Relaxed structures: Cc Ga2Se3(010) on Fd-3m La2Hf2O7(110)

2 cells of Ga2Se3(010) on 1 of La2Hf2O7(110), with [101] along [1-10]; the film is strained by −0.9% and −2.4% in the plane and +0.9% along its normal. The learned potential PET-MAD placed the film on the substrate, for up to three pairs of terminations. DFT then relaxed up to 6 Å on each side of the interface, with the rest of the substrate held and the rest of the film rigid, and the same atoms of each slab alone.

The interface (32 Ga, 20 Hf, 20 La, 70 O and 48 Se atoms), relaxed in r2SCAN+rVV10:
190
Lattice="7.5917 0 0 0 10.7363 0 0 0 57.6" pbc="T T F"
O 1.687 8.109 7.253
O 5.905 8.106 7.258
La 3.79 9.571 7.463
Hf 7.59 9.229 7.597
O 1.476 0.012 7.814
O 6.118 0.011 7.812
O 3.797 0.723 9.091
La 1.924 6.697 9.225
La 5.668 6.697 9.223
O 0 2.124 9.345
O 3.796 5.185 9.334
O 3.793 8.301 9.28
Hf 1.805 1.203 9.415
Hf 5.788 1.2 9.415
O 0.001 5.505 9.362
O 0.002 8.545 9.409
O 2.256 2.701 10.78
O 5.335 2.703 10.777
O 1.581 10.7 10.916
O 6.01 10.699 10.918
La 7.59 4.045 11.08
Hf 3.795 4.097 11.105
Hf 0 9.323 11.306
La 3.795 9.255 11.321
O 2.236 5.364 11.602
O 5.355 5.362 11.604
O 1.579 8.074 11.593
O 6.014 8.072 11.59
O 3.796 0 13.126
La 1.898 1.342 13.126
La 5.694 1.342 13.126
O 0 2.684 13.126
O 3.796 3.165 13.126
O 0 5.849 13.126
Hf 1.898 6.71 13.126
Hf 5.694 6.71 13.126
O 3.796 7.572 13.126
O 0 10.256 13.126
O 2.238 5.368 14.684
O 5.354 5.368 14.684
O 1.558 8.052 14.684
O 6.034 8.052 14.684
La 0 4.026 15.024
Hf 3.796 4.026 15.024
Hf 0 9.394 15.024
La 3.796 9.394 15.024
O 1.558 0 15.364
O 6.034 0 15.364
O 2.238 2.684 15.364
O 5.354 2.684 15.364
O 3.796 0.481 16.922
Hf 1.898 1.342 16.922
Hf 5.694 1.342 16.922
O 0 2.203 16.922
O 3.796 4.887 16.922
O 0 5.368 16.922
La 1.898 6.71 16.922
La 5.694 6.71 16.922
O 3.796 8.052 16.922
O 0 8.533 16.922
O 1.558 0 18.48
O 6.034 0 18.48
O 2.238 2.684 18.48
O 5.354 2.684 18.48
La 0 4.026 18.819
Hf 3.796 4.026 18.819
Hf 0 9.394 18.819
La 3.796 9.394 18.819
O 2.238 5.368 19.159
O 5.354 5.368 19.159
O 1.558 8.052 19.159
O 6.034 8.052 19.159
O 3.792 0.016 20.715
La 1.921 1.412 20.683
La 5.663 1.423 20.713
O 3.801 3.191 20.74
O 7.59 5.873 20.676
Hf 1.887 6.666 20.716
Hf 5.706 6.669 20.702
O 3.797 7.57 20.719
O 0.004 10.253 20.724
O 0.003 2.716 20.754
O 2.235 5.343 22.233
O 5.382 5.366 22.271
O 1.558 8.037 22.28
O 6.035 8.032 22.263
La 3.791 9.243 22.507
Hf 7.588 9.316 22.549
La 0.017 4.035 22.789
Hf 3.804 4.113 22.753
O 1.604 10.696 22.913
O 5.977 10.698 22.895
O 2.243 2.725 23.015
O 5.344 2.707 23.018
Hf 1.814 1.249 24.36
Hf 5.771 1.202 24.391
O 7.583 2.129 24.484
O 3.805 5.179 24.5
O 0.012 5.519 24.498
La 5.678 6.684 24.535
O 7.543 8.576 24.495
O 3.857 8.253 24.563
La 1.935 6.719 24.683
O 3.785 0.837 24.754
O 6.074 10.64 25.89
O 1.512 0.055 25.962
Hf 0.081 9.353 26.309
La 3.688 9.664 26.392
O 1.746 8.21 26.555
O 6.054 8.09 26.917
Se 3.917 5.87 28.352
Ga 5.967 7.047 28.434
Se 0.429 5.906 28.614
Se 7.52 0.499 28.673
Se 4.07 0.766 28.871
Ga 1.905 1.55 29.271
Se 5.856 3.211 30.517
Ga 3.989 4.833 30.473
Se 2.039 8.513 30.508
Ga 0.133 4.72 30.597
Se 5.847 8.416 30.613
Ga 3.989 9.922 30.708
Ga 0.078 9.984 30.732
Se 2.081 3.284 30.862
Se 3.862 0.655 32.637
Ga 5.994 1.874 32.565
Se 4.115 5.908 32.571
Se 0.024 6.059 32.646
Ga 2.183 7.191 32.583
Se 0.331 0.563 32.654
Se 2.237 3.271 34.52
Se 5.75 3.346 34.497
Se 6.033 8.639 34.52
Se 1.954 8.714 34.497
Ga 0.285 4.531 34.55
Ga 4.081 9.899 34.55
Se 0.162 0.484 36.396
Se 3.958 5.852 36.396
Ga 2.054 2.002 36.478
Ga 5.851 1.999 36.536
Ga 2.055 7.367 36.536
Ga 5.85 7.37 36.478
Se 3.957 0.484 36.618
Se 0.161 5.852 36.618
Se 1.954 3.348 38.517
Se 6.03 3.266 38.496
Ga 4.081 4.532 38.462
Se 2.234 8.634 38.496
Se 5.75 8.716 38.517
Ga 0.286 9.9 38.462
Se 4.135 0.587 40.406
Se 0.056 0.662 40.383
Ga 2.183 1.847 40.436
Se 0.339 5.955 40.406
Se 3.852 6.03 40.383
Ga 5.979 7.215 40.436
Se 5.856 3.168 42.282
Se 2.06 8.536 42.282
Ga 0.156 4.686 42.363
Ga 3.953 4.683 42.422
Ga 0.157 10.051 42.422
Ga 3.952 10.054 42.363
Se 2.059 3.168 42.503
Se 5.855 8.536 42.503
Ga 5.979 1.848 44.348
Ga 2.183 7.216 44.348
Se 0.336 0.582 44.381
Se 3.852 0.664 44.403
Se 4.132 5.95 44.381
Se 0.056 6.032 44.403
Se 2.216 3.242 46.282
Se 5.751 3.351 46.265
Ga 0.293 4.546 46.341
Se 6.012 8.61 46.282
Se 1.955 8.719 46.265
Ga 4.089 9.915 46.341
Se 0.177 0.506 48.07
Se 3.972 5.874 48.07
Ga 5.853 1.965 48.282
Ga 2.041 2.071 48.314
Ga 2.058 7.333 48.282
Ga 5.837 7.439 48.314
Se 3.94 0.5 48.393
Se 0.144 5.868 48.393
Ga 3.938 4.194 49.787
Ga 0.142 9.562 49.787
Se 6.005 3.273 50.247
Se 2.209 8.641 50.247
Se 1.953 3.216 50.4
Se 5.749 8.584 50.4

The strained slab of Cc Ga2Se3(010) alone (32 Ga and 48 Se atoms), relaxed in r2SCAN+rVV10:
80
Lattice="7.5917 0 0 0 10.7363 0 0 0 35.84" pbc="T T F"
Se 0.04 0.542 6.97
Se 3.836 5.91 6.97
Se 4.114 0.601 7.116
Se 0.318 5.969 7.116
Ga 2.038 1.513 7.561
Ga 5.833 6.881 7.561
Se 5.839 3.18 8.972
Se 2.043 8.549 8.972
Ga 0.153 4.653 9.082
Ga 3.948 4.759 9.058
Ga 3.949 10.022 9.082
Ga 0.152 10.128 9.059
Se 2.078 3.203 9.272
Se 5.873 8.571 9.273
Ga 5.987 1.865 11.037
Ga 2.191 7.234 11.037
Se 0.327 0.569 11.085
Se 3.851 0.669 11.098
Se 4.123 5.937 11.085
Se 0.055 6.036 11.098
Se 2.236 3.277 12.99
Se 5.749 3.352 12.967
Ga 0.284 4.537 13.021
Se 6.032 8.645 12.99
Se 1.953 8.72 12.967
Ga 4.08 9.905 13.021
Se 0.161 0.49 14.867
Ga 2.053 2.008 14.948
Se 3.957 5.858 14.867
Ga 5.849 7.376 14.948
Ga 5.85 2.005 15.006
Ga 2.054 7.373 15.006
Se 3.956 0.49 15.088
Se 0.16 5.859 15.088
Ga 4.08 4.538 16.933
Ga 0.284 9.906 16.933
Se 6.029 3.272 16.966
Se 1.952 3.354 16.988
Se 2.233 8.64 16.966
Se 5.748 8.722 16.988
Se 4.134 0.593 18.876
Se 0.055 0.668 18.853
Ga 2.182 1.853 18.907
Se 0.338 5.961 18.876
Se 3.851 6.036 18.853
Ga 5.978 7.221 18.907
Se 5.855 3.174 20.753
Ga 0.155 4.692 20.834
Se 2.059 8.542 20.753
Ga 3.951 10.06 20.834
Ga 3.952 4.689 20.892
Ga 0.156 10.057 20.892
Se 2.058 3.174 20.974
Se 5.854 8.543 20.974
Ga 5.978 1.854 22.818
Ga 2.182 7.222 22.818
Se 0.335 0.588 22.852
Se 3.85 0.67 22.873
Se 0.055 6.038 22.873
Se 4.131 5.956 22.852
Se 5.75 3.357 24.735
Se 1.954 8.725 24.735
Se 2.215 3.248 24.753
Ga 0.292 4.553 24.811
Se 6.011 8.616 24.753
Ga 4.088 9.921 24.811
Se 0.175 0.512 26.54
Se 3.971 5.88 26.54
Ga 5.852 1.971 26.753
Ga 2.04 2.077 26.785
Ga 2.057 7.339 26.753
Ga 5.836 7.445 26.785
Se 3.939 0.506 26.863
Se 0.143 5.874 26.863
Ga 3.937 4.2 28.258
Ga 0.141 9.568 28.258
Se 6.004 3.279 28.717
Se 2.208 8.647 28.717
Se 1.952 3.222 28.871
Se 5.748 8.59 28.871
